Relaxed crystal structures

GaAl3As4 (P3m1), relaxed in r2SCAN:
{"group": "P3m1", "cell": {"a": 4.004, "c": 13.171}, "sites": [["Ga", "1b", "1/3", "2/3", 0], ["Al", "1c", "2/3", "1/3", 0.2491], ["Al", "1b", "1/3", "2/3", 0.4993], ["Al", "1c", "2/3", "1/3", 0.7491], ["As", "1b", "1/3", "2/3", 0.1869], ["As", "1c", "2/3", "1/3", 0.4364], ["As", "1b", "1/3", "2/3", 0.6865], ["As", "1c", "2/3", "1/3", 0.9365]]}

GaAl3As4 (I-42m), relaxed in r2SCAN:
{"group": "I-42m", "cell": {"a": 5.676, "c": 11.352}, "sites": [["Ga", "2a", 0, 0, 0], ["Al", "2b", 0, 0, 0.5], ["Al", "4d", 0, 0.5, 0.25], ["As", "8i", 0.2501, 0.2501, 0.1252]]}
